Relaxed surfaces of YLi3Mg4 (Im-3m)

Miller indices refer to the conventional cell with roughly a = 7.1 Å. A slab's termination, or an adsorbate's site, needn't be the most stable one. Unless it was free, the lattice is the bulk crystal's, which may come from another functional.

A (110) slab (6 Li, 8 Mg and 2 Y atoms, net moment 2.8 μB), relaxed in r2SCAN with the first 8 atoms held:
16
Lattice="6.3085 0 0 -2.1028 5.9477 0 0 0 23.0263" pbc="T T F"
Li 0 0 10.225
Mg 3.154 0 10.225
Mg -1.051 2.974 10.225
Y 2.103 2.974 10.225
Mg 1.051 1.487 12.801
Li 4.206 1.487 12.801
Li 0 4.461 12.801
Mg 3.154 4.461 12.801
Mg 0.971 1.373 7.775
Li 4.143 1.531 7.83
Li 0.063 4.416 7.83
Mg 3.235 4.574 7.775
Mg 3.154 0 15.008
Mg -1.051 2.974 15.008
Li 2.103 2.974 15.244
Y 0 0 15.616

A (100) slab (9 Li, 12 Mg and 3 Y atoms, net moment 4.9 μB), relaxed in r2SCAN with the first 8 atoms held:
24
Lattice="7.2844 0 0 0 7.2844 0 0 0 24.4056" pbc="T T F"
Mg 1.821 1.821 11.292
Mg 5.463 1.821 11.292
Mg 1.821 5.463 11.292
Mg 5.463 5.463 11.292
Y 0 0 13.113
Li 3.642 0 13.113
Li 0 3.642 13.113
Li 3.642 3.642 13.113
Mg 1.66 1.66 7.834
Mg 5.625 1.66 7.834
Mg 1.66 5.625 7.834
Mg 5.625 5.625 7.834
Y 3.642 3.642 9.346
Li 3.642 0 9.545
Li 0 3.642 9.545
Li 0 0 9.71
Mg 1.95 1.95 14.812
Mg 5.334 1.95 14.812
Mg 1.95 5.334 14.812
Mg 5.334 5.334 14.812
Li 0 0 16.448
Li 3.642 0 16.395
Li 0 3.642 16.395
Y 3.642 3.642 16.986

A (211) slab (12 Li, 16 Mg and 4 Y atoms, net moment 4.7 μB), relaxed in r2SCAN with the first 12 atoms held:
32
Lattice="6.3085 0 0 0 10.3018 0 0 0 27.1954" pbc="T T F"
Li 0 0 12.111
Mg 3.154 0 12.111
Y 0 5.151 12.111
Mg 3.154 5.151 12.111
Mg 1.051 2.575 13.598
Li 4.206 2.575 13.598
Mg 1.051 7.726 13.598
Li 4.206 7.726 13.598
Y 2.103 0 15.085
Mg 5.257 0 15.085
Li 2.103 5.151 15.085
Mg 5.257 5.151 15.085
Li 6.295 7.618 8.069
Mg 3.083 7.543 8.318
Y 4.265 0.175 8.874
Li 4.479 4.963 9.309
Mg 1.352 5.058 9.287
Mg 1.135 10.079 9.505
Mg 5.733 2.433 10.629
Li 2.471 2.542 10.747
Mg 5.17 7.893 10.717
Li 2.086 7.698 10.975
Li 0.017 2.547 16.221
Li 5.94 7.693 16.448
Mg 3.241 2.742 16.479
Mg 2.678 7.584 16.566
Mg 0.968 4.928 17.69
Li 3.932 10.114 17.886
Mg 0.751 10.209 17.908
Y 4.146 5.326 18.322
Mg 5.328 2.392 18.878
Li 2.116 2.467 19.126

A (321) slab (18 Li, 24 Mg and 6 Y atoms, net moment 5.1 μB), relaxed in r2SCAN with the first 16 atoms held:
48
Lattice="6.3085 0 0 -2.1028 15.7362 0 0 0 26.0077" pbc="T T F"
Li 2.103 1.124 11.544
Mg 5.257 1.124 11.544
Mg 1.051 8.992 11.544
Y 4.206 8.992 11.544
Li 2.103 6.182 12.517
Mg 5.257 6.182 12.517
Mg 1.051 14.05 12.517
Li 4.206 14.05 12.517
Y 0 3.372 13.491
Mg 3.154 3.372 13.491
Mg -1.051 11.24 13.491
Li 2.103 11.24 13.491
Mg 1.051 0.562 14.464
Li 4.206 0.562 14.464
Li 0 8.43 14.464
Mg 3.154 8.43 14.464
Y 2.183 4.681 7.545
Li 4.314 11.928 8.209
Mg 5.339 4.328 8.278
Mg 1.086 11.659 8.351
Li 2.415 8.99 8.681
Mg -0.717 9.109 8.713
Li 0.322 1.554 8.783
Mg 3.372 2.021 8.965
Y 2.123 14.63 9.259
Mg 3.6 6.471 9.749
Li 0.433 6.609 9.865
Mg -1.015 14.417 9.866
Mg 1.276 3.885 10.533
Mg 3.029 11.927 10.798
Li 4.28 3.925 10.929
Li -0.121 11.791 10.894
Li 4.245 5.634 15.126
Mg 3.224 13.478 15.169
Mg 1.159 5.825 15.398
Y 0.074 13.517 15.516
Mg 0.854 10.558 16.248
Li 1.824 2.803 16.273
Li 4.059 10.655 16.286
Mg 4.921 2.756 16.351
Mg 5.221 7.729 16.993
Li 4.119 15.569 17.144
Mg 3.087 0.153 17.289
Mg 3.248 5.035 17.738
Y 2.094 8.01 17.707
Li 2.288 12.839 17.899
Li 0.05 5.074 17.971
Mg -0.83 12.649 18.232
